Relaxed structures from a DFT study of an adlayer of NbCp on Si-terminated NbSi2(10-12)

They can include metastable forms and reference structures, such as a clean host or a free molecule. Learned potentials proposed many of the starting structures, and made any amorphous part.

A slab (C25H25Nb41Si80), relaxed in rev-vdW-DF2 with the first 60 atoms held:
171
Lattice="14.3393 0 0 -1.4309 14.2677 0 0 0 27.5" pbc="T T F"
Si 10.837 1.617 6
Si 6.56 2.243 6.037
Si -0.275 5.184 6
Si 9.787 5.81 6.037
Si 2.952 8.751 6
Si 13.014 9.377 6.037
Si 6.179 12.318 6
Si 1.902 12.944 6.037
Si 13.782 0.504 6.487
Si 2.67 4.071 6.487
Si 5.897 7.638 6.487
Si 9.124 11.205 6.487
Nb 8.364 0.541 6.881
Si 4.105 1.081 6.863
Nb 11.592 4.108 6.881
Si 7.332 4.648 6.863
Nb 0.479 7.675 6.881
Si 10.559 8.215 6.863
Nb 3.706 11.241 6.881
Si -0.553 11.782 6.863
Nb 0.284 2.986 7.313
Nb 3.511 6.553 7.313
Nb 6.738 10.12 7.313
Nb 9.965 13.687 7.313
Nb 1.702 0.082 7.744
Nb 4.929 3.648 7.744
Nb 8.156 7.215 7.744
Nb 11.384 10.782 7.744
Si 9.119 3.031 7.763
Si 12.346 6.598 7.763
Si 1.234 10.165 7.763
Si 4.461 13.732 7.763
Si 12.238 1.901 8.138
Si 1.126 5.468 8.138
Si 4.353 9.035 8.138
Si 7.58 12.602 8.138
Si 6.803 2.023 8.588
Si 2.526 2.649 8.626
Si 10.03 5.59 8.588
Si 5.753 6.216 8.626
Si 13.257 9.157 8.588
Si 8.981 9.783 8.626
Si 2.145 12.724 8.588
Si 12.208 13.35 8.626
Si 9.748 0.911 9.076
Si 12.975 4.478 9.076
Si 1.863 8.045 9.076
Si 5.09 11.611 9.076
Nb 4.331 0.947 9.47
Si 0.071 1.487 9.451
Nb 7.558 4.514 9.47
Si 3.298 5.054 9.451
Nb 10.785 8.081 9.47
Si 6.525 8.621 9.451
Nb -0.327 11.648 9.47
Si 9.753 12.188 9.451
Nb 10.589 3.393 9.901
Nb -0.523 6.959 9.901
Nb 2.704 10.526 9.901
Nb 5.931 14.093 9.901
Nb 12.007 0.48 10.305
Nb 0.882 4.047 10.344
Si 8.307 6.992 10.317
Nb 4.101 7.597 10.305
Si 11.546 10.567 10.307
Si 0.416 14.123 10.306
Si 5.107 3.452 10.356
Nb 7.344 11.199 10.361
Si 8.215 2.298 10.726
Si 11.424 5.874 10.721
Si 0.312 9.441 10.726
Si 3.584 12.983 10.759
Si 2.801 2.437 11.068
Si 8.182 13.748 11.133
Si 12.843 3.034 11.227
Si 1.726 6.589 11.227
Si 9.212 9.561 11.154
Si 4.969 10.2 11.241
Si 12.44 13.154 11.23
Si 5.987 6.03 11.281
Si 5.691 1.355 11.655
Si 8.924 4.925 11.732
Si 12.115 8.482 11.72
Si 1.059 12.014 11.723
Nb 6.789 8.511 11.928
Si 10.406 1.856 12.025
Si 13.551 5.46 12.009
Si 2.475 8.963 12.002
Nb 10.039 12.106 11.993
Nb 0.392 1.394 12.079
Nb 3.565 4.913 12.06
Si 5.79 12.605 12.234
Nb 3.309 0.174 12.399
Nb 9.784 7.359 12.427
Nb 12.994 10.92 12.419
Nb 6.627 3.812 12.455
Nb 0.02 7.981 12.849
Nb 7.946 0.896 12.883
Nb 11.176 4.418 12.872
Nb 3.316 11.469 12.889
Si 12.318 0.339 12.964
Si 4.278 7.385 12.957
Si 1.095 4.014 13.05
Si 7.794 11.006 13.068
Si -0.524 13.327 13.243
Si 7.452 6.314 13.347
Si 10.288 9.83 13.303
Si 2.889 2.527 13.419
Si 8.361 13.483 13.5
Si 0.842 10.383 13.628
Si 12.973 2.794 13.725
Si 8.894 3.229 13.718
Si 11.979 6.855 13.661
Si 5.242 9.56 13.74
Si 4.132 13.835 13.684
Si 1.876 6.45 13.756
Nb 5.254 2.061 14.216
Nb 7.885 8.802 14.482
Nb 10.636 1.534 14.632
Nb -0.526 5.38 14.614
Nb 2.786 9.04 14.588
H 4.711 4.763 15.73
H 7.223 3.847 15.928
H 9.848 12.971 15.852
C 4.997 3.745 15.986
C 6.324 3.256 16.079
H 10.606 9.291 16.073
H 9.532 6.82 16.244
C 9.593 13.97 16.203
H 3.023 2.722 16.332
C 4.107 2.663 16.27
C 9.561 9.061 16.271
H 13.042 0.635 16.422
C 6.264 1.867 16.388
H 11.492 4.477 16.385
C 9.003 7.76 16.381
H 7.356 13.91 16.369
C 9.713 0.198 16.492
C 11.961 0.727 16.506
H 7.109 1.203 16.53
C 4.889 1.5 16.516
H 13.712 2.877 16.458
C 13.686 3.959 16.541
C 12.518 4.792 16.544
C 8.527 10.014 16.506
H 4.522 10.856 16.478
H 8.639 11.095 16.513
H 4.93 8.165 16.635
C 3.974 8.677 16.647
C 3.758 10.088 16.577
C 2.365 10.321 16.64
H 1.878 11.292 16.603
C 0.482 4.795 16.73
C 7.618 7.905 16.698
C 1.704 9.063 16.742
H 4.507 0.515 16.768
H 1.516 4.468 16.803
C 12.938 6.129 16.763
H 12.29 6.999 16.839
C 2.708 8.043 16.764
H 0.627 8.938 16.809
C 7.33 9.3 16.784
C 0.011 6.133 16.866
H 2.567 6.973 16.881
H 6.924 7.086 16.876
C 9.844 1.526 16.968
C 11.229 1.851 16.984
H 0.613 7.002 17.067
H 6.384 9.748 17.062
H 9.038 2.182 17.286
H 11.649 2.761 17.387

A slab (C25H25Nb41Si80), relaxed in rev-vdW-DF2 with the first 60 atoms held:
171
Lattice="14.3393 0 0 -1.4309 14.2677 0 0 0 27.5" pbc="T T F"
Si 10.837 1.617 6
Si 6.56 2.243 6.037
Si -0.275 5.184 6
Si 9.787 5.81 6.037
Si 2.952 8.751 6
Si 13.014 9.377 6.037
Si 6.179 12.318 6
Si 1.902 12.944 6.037
Si 13.782 0.504 6.487
Si 2.67 4.071 6.487
Si 5.897 7.638 6.487
Si 9.124 11.205 6.487
Nb 8.364 0.541 6.881
Si 4.105 1.081 6.863
Nb 11.592 4.108 6.881
Si 7.332 4.648 6.863
Nb 0.479 7.675 6.881
Si 10.559 8.215 6.863
Nb 3.706 11.241 6.881
Si -0.553 11.782 6.863
Nb 0.284 2.986 7.313
Nb 3.511 6.553 7.313
Nb 6.738 10.12 7.313
Nb 9.965 13.687 7.313
Nb 1.702 0.082 7.744
Nb 4.929 3.648 7.744
Nb 8.156 7.215 7.744
Nb 11.384 10.782 7.744
Si 9.119 3.031 7.763
Si 12.346 6.598 7.763
Si 1.234 10.165 7.763
Si 4.461 13.732 7.763
Si 12.238 1.901 8.138
Si 1.126 5.468 8.138
Si 4.353 9.035 8.138
Si 7.58 12.602 8.138
Si 6.803 2.023 8.588
Si 2.526 2.649 8.626
Si 10.03 5.59 8.588
Si 5.753 6.216 8.626
Si 13.257 9.157 8.588
Si 8.981 9.783 8.626
Si 2.145 12.724 8.588
Si 12.208 13.35 8.626
Si 9.748 0.911 9.076
Si 12.975 4.478 9.076
Si 1.863 8.045 9.076
Si 5.09 11.611 9.076
Nb 4.331 0.947 9.47
Si 0.071 1.487 9.451
Nb 7.558 4.514 9.47
Si 3.298 5.054 9.451
Nb 10.785 8.081 9.47
Si 6.525 8.621 9.451
Nb -0.327 11.648 9.47
Si 9.753 12.188 9.451
Nb 10.589 3.393 9.901
Nb -0.523 6.959 9.901
Nb 2.704 10.526 9.901
Nb 5.931 14.093 9.901
Nb 12.007 0.479 10.304
Nb 0.882 4.047 10.339
Si 8.307 6.992 10.317
Nb 4.1 7.598 10.308
Si 11.544 10.565 10.308
Si 0.416 14.124 10.306
Si 5.107 3.452 10.355
Nb 7.345 11.198 10.363
Si 8.213 2.299 10.725
Si 11.424 5.874 10.719
Si 0.312 9.441 10.726
Si 3.583 12.984 10.759
Si 2.8 2.436 11.065
Si 8.183 13.747 11.136
Si 12.844 3.033 11.232
Si 1.725 6.591 11.223
Si 9.214 9.561 11.157
Si 4.969 10.199 11.242
Si 12.439 13.154 11.233
Si 5.987 6.029 11.278
Si 5.688 1.355 11.659
Si 8.923 4.922 11.731
Si 12.113 8.479 11.725
Si 1.059 12.015 11.719
Nb 6.789 8.509 11.927
Si 10.406 1.855 12.019
Si 13.549 5.461 12.009
Si 2.476 8.962 12.009
Nb 10.037 12.105 11.998
Nb 0.393 1.393 12.08
Nb 3.566 4.917 12.056
Si 5.792 12.604 12.235
Nb 3.306 0.174 12.402
Nb 9.787 7.356 12.427
Nb 12.991 10.92 12.417
Nb 6.622 3.812 12.458
Nb 0.018 7.979 12.849
Nb 7.945 0.896 12.879
Nb 11.176 4.418 12.869
Nb 3.315 11.466 12.888
Si 12.323 0.346 12.961
Si 1.099 4.014 13.033
Si 4.276 7.383 12.964
Si 7.799 10.999 13.074
Si -0.522 13.326 13.243
Si 7.457 6.306 13.34
Si 10.289 9.828 13.307
Si 2.899 2.534 13.411
Si 8.356 13.482 13.511
Si 0.837 10.382 13.617
Si 12.982 2.807 13.737
Si 8.89 3.232 13.715
Si 1.89 6.463 13.746
Si 11.98 6.843 13.674
Si 5.249 9.54 13.747
Si 4.133 13.833 13.678
Nb 5.25 2.054 14.223
Nb 7.892 8.772 14.48
Nb 10.65 1.546 14.618
Nb -0.485 5.389 14.607
Nb 2.788 9.083 14.605
H 5.362 4.805 15.692
C 5.323 3.752 15.961
H 11.005 13.619 15.992
H 7.484 3.205 16.121
H 3.119 3.341 16.136
H 10.633 9.041 16.073
C 6.442 2.905 16.189
C 4.141 2.972 16.163
H 9.38 6.656 16.227
H 8.338 13.157 16.167
C 11.675 0.075 16.278
C 9.575 8.887 16.277
C 8.839 14.106 16.34
C 8.923 7.632 16.374
H 4.652 10.9 16.381
H 2.057 11.567 16.419
C 4.538 1.643 16.495
C 5.96 1.606 16.509
H 0.309 3.067 16.512
C 8.614 9.913 16.517
C 3.826 10.209 16.527
C 2.457 10.564 16.541
H 8.818 10.98 16.532
H 12.05 3.895 16.592
C -0.05 4.091 16.589
H 6.558 0.725 16.724
H 3.873 0.807 16.692
C 11.908 1.415 16.693
C 12.928 4.52 16.663
C 0.772 5.25 16.656
H 1.859 5.253 16.656
C 7.55 7.877 16.684
C 3.921 8.797 16.722
C 1.692 9.377 16.743
C 9.632 1.04 16.759
H 12.885 1.865 16.815
C 12.909 5.929 16.779
C -0.085 6.388 16.759
H 6.797 7.108 16.848
H 0.218 7.423 16.822
H 4.833 8.212 16.775
C 7.365 9.288 16.784
H 0.609 9.351 16.828
H 8.572 1.178 16.93
H 12.023 6.552 16.862
C 2.604 8.285 16.873
C 10.647 2.013 16.989
H 2.361 7.256 17.106
H 6.45 9.801 17.058
H 10.468 3.015 17.371

A slab (C30H30Nb42Si80), relaxed in rev-vdW-DF2 with the first 60 atoms held:
182
Lattice="14.3393 0 0 -1.4309 14.2677 0 0 0 27.5" pbc="T T F"
Si 10.837 1.617 6
Si 6.56 2.243 6.037
Si -0.275 5.184 6
Si 9.787 5.81 6.037
Si 2.952 8.751 6
Si 13.014 9.377 6.037
Si 6.179 12.318 6
Si 1.902 12.944 6.037
Si 13.782 0.504 6.487
Si 2.67 4.071 6.487
Si 5.897 7.638 6.487
Si 9.124 11.205 6.487
Nb 8.364 0.541 6.881
Si 4.105 1.081 6.863
Nb 11.592 4.108 6.881
Si 7.332 4.648 6.863
Nb 0.479 7.675 6.881
Si 10.559 8.215 6.863
Nb 3.706 11.241 6.881
Si -0.553 11.782 6.863
Nb 0.284 2.986 7.313
Nb 3.511 6.553 7.313
Nb 6.738 10.12 7.313
Nb 9.965 13.687 7.313
Nb 1.702 0.082 7.744
Nb 4.929 3.648 7.744
Nb 8.156 7.215 7.744
Nb 11.384 10.782 7.744
Si 9.119 3.031 7.763
Si 12.346 6.598 7.763
Si 1.234 10.165 7.763
Si 4.461 13.732 7.763
Si 12.238 1.901 8.138
Si 1.126 5.468 8.138
Si 4.353 9.035 8.138
Si 7.58 12.602 8.138
Si 6.803 2.023 8.588
Si 2.526 2.649 8.626
Si 10.03 5.59 8.588
Si 5.753 6.216 8.626
Si 13.257 9.157 8.588
Si 8.981 9.783 8.626
Si 2.145 12.724 8.588
Si 12.208 13.35 8.626
Si 9.748 0.911 9.076
Si 12.975 4.478 9.076
Si 1.863 8.045 9.076
Si 5.09 11.611 9.076
Nb 4.331 0.947 9.47
Si 0.071 1.487 9.451
Nb 7.558 4.514 9.47
Si 3.298 5.054 9.451
Nb 10.785 8.081 9.47
Si 6.525 8.621 9.451
Nb -0.327 11.648 9.47
Si 9.753 12.188 9.451
Nb 10.589 3.393 9.901
Nb -0.523 6.959 9.901
Nb 2.704 10.526 9.901
Nb 5.931 14.093 9.901
Nb 12.001 0.464 10.31
Si 5.117 3.425 10.341
Nb 0.89 4.051 10.333
Si 8.308 6.993 10.327
Nb 4.121 7.628 10.32
Si 11.561 10.564 10.331
Nb 7.346 11.178 10.326
Si 0.448 14.09 10.334
Si 8.207 2.298 10.727
Si 11.441 5.867 10.707
Si 3.555 12.996 10.739
Si 0.305 9.445 10.761
Si 2.804 2.425 11.079
Si 12.846 3.007 11.11
Si 1.761 6.56 11.118
Si 9.17 9.534 11.197
Si 4.944 10.173 11.222
Si 12.434 13.104 11.155
Si 8.151 13.76 11.227
Si 5.947 6.014 11.252
Si 5.691 1.347 11.677
Si 8.949 4.918 11.682
Si 12.136 8.463 11.723
Si 1.065 11.919 11.743
Nb 0.387 1.399 12.012
Si 10.376 1.82 12.015
Nb 10.019 12.16 12
Si 5.728 12.588 12.043
Nb 3.579 4.838 12.069
Si 13.573 5.456 12.073
Nb 6.775 8.512 12.053
Si 2.453 9.052 12.078
Nb 6.623 3.803 12.425
Nb 9.802 7.358 12.441
Nb 3.34 0.128 12.459
Nb 12.992 10.918 12.478
Nb 11.162 4.349 12.778
Nb 0.064 7.881 12.777
Nb 7.936 0.887 12.91
Nb 3.367 11.589 12.924
Si 12.373 0.326 12.998
Si 0.997 3.993 13.046
Si 4.33 7.44 12.967
Si 7.694 11.114 12.958
Si 7.459 6.258 13.188
Si 10.42 9.996 13.217
Si -0.75 13.447 13.227
Si 2.705 2.419 13.46
Si 13.051 2.783 13.51
Si 1.955 6.349 13.497
Si 8.883 3.248 13.658
Si 12.117 6.511 13.688
Si 5.026 9.825 13.713
Si 8.36 13.575 13.717
Si 4.168 13.938 13.903
Nb 5.093 2.202 14.179
Si 0.036 9.734 14.458
Nb 0.933 12.092 14.478
Nb 10.837 1.816 14.607
Nb 2.582 8.709 14.649
Nb 6.07 12.311 14.612
Nb 11.968 8.737 14.66
H 6.287 4.887 15.26
C 5.799 3.994 15.64
H 3.616 4.521 15.609
H 1.212 0.467 15.769
H 4.473 6.451 15.786
H 3.861 0.094 15.913
C 4.402 3.814 15.851
H 9.168 9.372 15.887
H 7.527 2.629 16.064
C 6.456 2.811 16.091
H 9.985 6.819 16.112
C 0.277 13.824 16.098
H 13.198 3.219 16.222
H 1.805 5.986 16.156
C 3.733 7.156 16.151
C 10.145 9.047 16.231
C 1.679 13.637 16.201
H 13.16 0.51 16.255
C 2.333 6.924 16.316
C 10.576 7.7 16.349
H 8.674 12.125 16.302
C 12.31 1.165 16.435
C 4.198 2.537 16.439
C 12.326 2.591 16.394
H 7.101 9.948 16.352
C 6.773 10.974 16.499
C 7.599 12.13 16.469
H 12.914 12.433 16.537
C -0.355 12.621 16.524
C 5.467 1.917 16.584
C 4.02 8.46 16.621
C 11.218 9.896 16.632
H 11.198 10.983 16.646
H 8.513 0.038 16.736
H 3.239 2.117 16.731
C 11.017 3.056 16.692
H 10.705 4.096 16.74
H 5.019 8.875 16.677
C 1.923 12.322 16.669
C 6.77 13.27 16.719
C 10.998 0.752 16.788
C 11.917 7.71 16.844
C 1.754 8.109 16.845
H 4.569 10.769 16.846
C 5.44 11.4 16.77
C 10.191 1.919 16.942
C 0.658 11.693 16.875
H 2.899 11.895 16.851
C 5.445 12.806 16.918
H 5.654 0.952 17.037
C 2.803 9.061 17.044
C 12.311 9.066 17.024
H 9.263 13.997 16.972
H 12.525 6.833 17.056
H 0.708 8.232 17.105
H 4.574 13.406 17.153
H 9.159 1.955 17.278
H 0.498 10.697 17.272
H 13.243 9.41 17.457
H 2.689 10.027 17.521

A slab (C30H30Nb42Si80), relaxed in rev-vdW-DF2 with the first 60 atoms held:
182
Lattice="14.3393 0 0 -1.4309 14.2677 0 0 0 27.5" pbc="T T F"
Si 10.837 1.617 6
Si 6.56 2.243 6.037
Si -0.275 5.184 6
Si 9.787 5.81 6.037
Si 2.952 8.751 6
Si 13.014 9.377 6.037
Si 6.179 12.318 6
Si 1.902 12.944 6.037
Si 13.782 0.504 6.487
Si 2.67 4.071 6.487
Si 5.897 7.638 6.487
Si 9.124 11.205 6.487
Nb 8.364 0.541 6.881
Si 4.105 1.081 6.863
Nb 11.592 4.108 6.881
Si 7.332 4.648 6.863
Nb 0.479 7.675 6.881
Si 10.559 8.215 6.863
Nb 3.706 11.241 6.881
Si -0.553 11.782 6.863
Nb 0.284 2.986 7.313
Nb 3.511 6.553 7.313
Nb 6.738 10.12 7.313
Nb 9.965 13.687 7.313
Nb 1.702 0.082 7.744
Nb 4.929 3.648 7.744
Nb 8.156 7.215 7.744
Nb 11.384 10.782 7.744
Si 9.119 3.031 7.763
Si 12.346 6.598 7.763
Si 1.234 10.165 7.763
Si 4.461 13.732 7.763
Si 12.238 1.901 8.138
Si 1.126 5.468 8.138
Si 4.353 9.035 8.138
Si 7.58 12.602 8.138
Si 6.803 2.023 8.588
Si 2.526 2.649 8.626
Si 10.03 5.59 8.588
Si 5.753 6.216 8.626
Si 13.257 9.157 8.588
Si 8.981 9.783 8.626
Si 2.145 12.724 8.588
Si 12.208 13.35 8.626
Si 9.748 0.911 9.076
Si 12.975 4.478 9.076
Si 1.863 8.045 9.076
Si 5.09 11.611 9.076
Nb 4.331 0.947 9.47
Si 0.071 1.487 9.451
Nb 7.558 4.514 9.47
Si 3.298 5.054 9.451
Nb 10.785 8.081 9.47
Si 6.525 8.621 9.451
Nb -0.327 11.648 9.47
Si 9.753 12.188 9.451
Nb 10.589 3.393 9.901
Nb -0.523 6.959 9.901
Nb 2.704 10.526 9.901
Nb 5.931 14.093 9.901
Nb 12.001 0.465 10.31
Si 5.117 3.425 10.34
Nb 0.89 4.052 10.332
Si 8.308 6.993 10.327
Nb 4.121 7.629 10.321
Si 11.561 10.565 10.331
Nb 7.346 11.179 10.326
Si 0.449 14.09 10.335
Si 8.207 2.298 10.726
Si 11.441 5.867 10.707
Si 3.555 12.997 10.739
Si 0.306 9.445 10.761
Si 2.804 2.426 11.079
Si 12.846 3.008 11.109
Si 1.761 6.561 11.12
Si 9.168 9.533 11.196
Si 4.944 10.175 11.224
Si 12.435 13.105 11.155
Si 8.151 13.761 11.226
Si 5.948 6.016 11.254
Si 5.69 1.347 11.681
Si 8.95 4.919 11.679
Si 12.138 8.464 11.723
Si 1.066 11.922 11.744
Nb 0.388 1.4 12.012
Si 10.377 1.82 12.015
Nb 10.02 12.161 12
Si 5.729 12.589 12.043
Nb 3.58 4.84 12.069
Si 13.573 5.457 12.075
Nb 6.775 8.513 12.055
Si 2.452 9.055 12.078
Nb 6.624 3.803 12.421
Nb 9.803 7.358 12.44
Nb 3.34 0.131 12.46
Nb 12.993 10.919 12.477
Nb 11.163 4.35 12.778
Nb 0.065 7.882 12.779
Nb 7.937 0.888 12.908
Nb 3.369 11.594 12.927
Si 12.373 0.327 13
Si 0.997 3.993 13.044
Si 4.327 7.447 12.967
Si 7.696 11.118 12.959
Si 7.464 6.256 13.189
Si 10.421 9.996 13.212
Si -0.753 13.449 13.23
Si 2.708 2.423 13.46
Si 13.053 2.783 13.508
Si 1.958 6.351 13.5
Si 8.881 3.251 13.653
Si 12.117 6.51 13.693
Si 5.027 9.83 13.715
Si 8.364 13.58 13.714
Si 4.171 13.952 13.899
Nb 5.094 2.219 14.184
Si 0.034 9.736 14.458
Nb 0.931 12.093 14.477
Nb 10.838 1.828 14.608
Nb 2.581 8.72 14.648
Nb 6.072 12.321 14.611
Nb 11.968 8.74 14.657
H 6.189 4.958 15.245
C 5.745 4.047 15.635
H 3.539 4.479 15.643
H 1.195 0.454 15.783
H 4.436 6.438 15.789
H 3.853 0.112 15.893
C 4.359 3.805 15.866
H 9.152 9.344 15.86
H 7.538 2.768 16.042
C 6.461 2.898 16.08
H 10.015 6.812 16.136
C 0.276 13.817 16.105
H 13.216 3.224 16.207
H 1.767 6.031 16.187
C 3.717 7.162 16.154
C 10.133 9.045 16.215
C 1.681 13.647 16.19
H 13.14 0.516 16.287
C 2.315 6.959 16.34
H 8.684 12.202 16.295
C 12.334 2.611 16.385
C 10.589 7.708 16.36
H 7.151 9.997 16.378
C 12.299 1.186 16.452
C 4.224 2.52 16.459
C 6.806 11.019 16.511
C 7.61 12.19 16.464
C -0.336 12.607 16.54
C 5.522 1.959 16.585
C 4.035 8.467 16.605
H 5.041 8.867 16.64
C 11.189 9.922 16.604
H 11.148 11.009 16.594
H 12.936 12.405 16.567
H 8.484 0.092 16.702
C 11.031 3.1 16.671
H 10.735 4.145 16.699
C 1.947 12.335 16.653
C 6.76 13.317 16.702
C 10.98 0.799 16.809
H 3.289 2.06 16.767
C 5.466 11.423 16.783
H 2.931 11.918 16.816
C 10.189 1.979 16.939
C 11.929 7.753 16.858
C 1.765 8.159 16.861
H 4.611 10.774 16.879
C 0.693 11.691 16.877
C 5.444 12.831 16.912
H 5.763 1.002 17.031
C 2.834 9.094 17.036
C 12.295 9.12 17.015
H 9.23 14.053 17.014
H 12.552 6.892 17.087
H 0.725 8.305 17.133
H 4.563 13.419 17.142
H 9.155 2.034 17.269
H 0.551 10.694 17.276
H 13.22 9.492 17.443
H 2.742 10.066 17.505

A slab (C30H30Nb42Si80), relaxed in rev-vdW-DF2 with the first 60 atoms held:
182
Lattice="14.3393 0 0 -1.4309 14.2677 0 0 0 27.5" pbc="T T F"
Si 10.837 1.617 6
Si 6.56 2.243 6.037
Si -0.275 5.184 6
Si 9.787 5.81 6.037
Si 2.952 8.751 6
Si 13.014 9.377 6.037
Si 6.179 12.318 6
Si 1.902 12.944 6.037
Si 13.782 0.504 6.487
Si 2.67 4.071 6.487
Si 5.897 7.638 6.487
Si 9.124 11.205 6.487
Nb 8.364 0.541 6.881
Si 4.105 1.081 6.863
Nb 11.592 4.108 6.881
Si 7.332 4.648 6.863
Nb 0.479 7.675 6.881
Si 10.559 8.215 6.863
Nb 3.706 11.241 6.881
Si -0.553 11.782 6.863
Nb 0.284 2.986 7.313
Nb 3.511 6.553 7.313
Nb 6.738 10.12 7.313
Nb 9.965 13.687 7.313
Nb 1.702 0.082 7.744
Nb 4.929 3.648 7.744
Nb 8.156 7.215 7.744
Nb 11.384 10.782 7.744
Si 9.119 3.031 7.763
Si 12.346 6.598 7.763
Si 1.234 10.165 7.763
Si 4.461 13.732 7.763
Si 12.238 1.901 8.138
Si 1.126 5.468 8.138
Si 4.353 9.035 8.138
Si 7.58 12.602 8.138
Si 6.803 2.023 8.588
Si 2.526 2.649 8.626
Si 10.03 5.59 8.588
Si 5.753 6.216 8.626
Si 13.257 9.157 8.588
Si 8.981 9.783 8.626
Si 2.145 12.724 8.588
Si 12.208 13.35 8.626
Si 9.748 0.911 9.076
Si 12.975 4.478 9.076
Si 1.863 8.045 9.076
Si 5.09 11.611 9.076
Nb 4.331 0.947 9.47
Si 0.071 1.487 9.451
Nb 7.558 4.514 9.47
Si 3.298 5.054 9.451
Nb 10.785 8.081 9.47
Si 6.525 8.621 9.451
Nb -0.327 11.648 9.47
Si 9.753 12.188 9.451
Nb 10.589 3.393 9.901
Nb -0.523 6.959 9.901
Nb 2.704 10.526 9.901
Nb 5.931 14.093 9.901
Nb 12.011 0.473 10.313
Nb 0.879 4.043 10.326
Si 8.307 6.996 10.32
Nb 4.106 7.599 10.294
Si 11.561 10.56 10.317
Si 0.425 14.114 10.305
Si 5.117 3.445 10.359
Nb 7.346 11.203 10.37
Si 8.205 2.297 10.731
Si 11.425 5.873 10.708
Si 0.318 9.427 10.752
Si 3.579 12.992 10.757
Si 2.805 2.452 11.062
Si 12.438 13.104 11.145
Si 8.175 13.744 11.133
Si 12.828 3.029 11.219
Si 1.743 6.576 11.212
Si 9.21 9.576 11.177
Si 4.955 10.203 11.176
Si 5.988 6.039 11.275
Si 5.68 1.353 11.674
Si 8.926 4.925 11.722
Si 12.131 8.487 11.728
Si 1.087 11.991 11.715
Nb 0.386 1.427 12.03
Si 10.395 1.84 12.027
Si 13.54 5.423 11.99
Nb 6.777 8.532 11.989
Si 2.491 8.964 12.037
Nb 10.057 12.118 11.995
Nb 3.569 4.894 12.052
Si 5.763 12.618 12.284
Nb 3.274 0.194 12.407
Nb 9.802 7.363 12.422
Nb 6.623 3.826 12.464
Nb 13.031 10.913 12.461
Nb 0.023 7.897 12.837
Nb 7.934 0.894 12.889
Nb 11.167 4.398 12.853
Si 4.337 7.374 12.92
Nb 3.362 11.491 12.895
Si 12.35 0.303 12.988
Si 1.08 3.998 13.018
Si 7.809 11.003 13.064
Si -0.738 13.459 13.205
Si 7.453 6.336 13.332
Si 10.444 9.855 13.254
Si 2.844 2.514 13.428
Si 8.323 13.459 13.498
Si 11.997 6.794 13.628
Si 5.146 9.723 13.615
Si 12.944 2.763 13.727
Si 8.922 3.208 13.703
Si 1.864 6.353 13.724
Si 4.034 13.841 13.831
Si 0.728 10.056 13.929
Nb 5.216 2.126 14.223
Nb 8.189 8.737 14.431
Nb 1.138 12.412 14.508
Nb 10.631 1.457 14.631
Nb 13.792 5.286 14.592
Nb 2.883 8.768 14.646
H 6.806 4.598 15.38
H 4.124 4.794 15.498
C 6.126 3.825 15.725
H 0.551 0.229 15.813
C 4.716 3.943 15.825
H 5.085 6.918 15.844
H 11.02 8.437 15.876
H 8.737 12.83 15.961
H 3.178 0.637 16.106
C -0.155 13.754 16.139
C 6.492 2.538 16.218
C 4.341 7.628 16.202
C 9.979 8.579 16.153
H 9.806 10.815 16.186
C 8.984 13.861 16.212
H 11.223 13.866 16.168
H 7.506 2.166 16.284
H 5.473 9.567 16.251
C 9.33 9.844 16.302
C 1.23 13.983 16.32
C 11.725 0.129 16.361
C 4.21 2.743 16.395
H -0.24 2.783 16.416
H 9.22 6.49 16.371
C 9.037 7.561 16.423
C 4.544 9.027 16.392
H 12.955 11.89 16.384
C 13.924 3.85 16.521
H 11.679 4.065 16.504
C -0.423 12.392 16.459
H 8.399 0.459 16.61
C 9.476 0.596 16.599
C 5.305 1.868 16.639
H 3.165 2.552 16.627
C 12.66 4.519 16.598
C 0.608 4.828 16.646
H 2.581 6.335 16.64
C 3.008 7.326 16.594
H 1.672 4.609 16.664
C 7.793 8.185 16.74
C 7.983 9.601 16.676
C 12.91 5.9 16.781
C -0.023 6.101 16.795
C 0.796 11.785 16.845
C 1.832 12.765 16.759
C 11.595 1.451 16.872
H 12.156 6.675 16.886
H 0.464 7.059 16.892
C 3.336 9.587 16.877
H 7.249 10.37 16.906
C 10.209 1.744 17.013
H 6.887 7.67 17.044
C 2.381 8.539 17.005
H 2.881 12.637 17.009
H 5.253 0.882 17.091
H 3.187 10.63 17.125
H 0.906 10.751 17.149
H 12.41 2.087 17.186
H 9.786 2.671 17.394
H 1.381 8.648 17.414
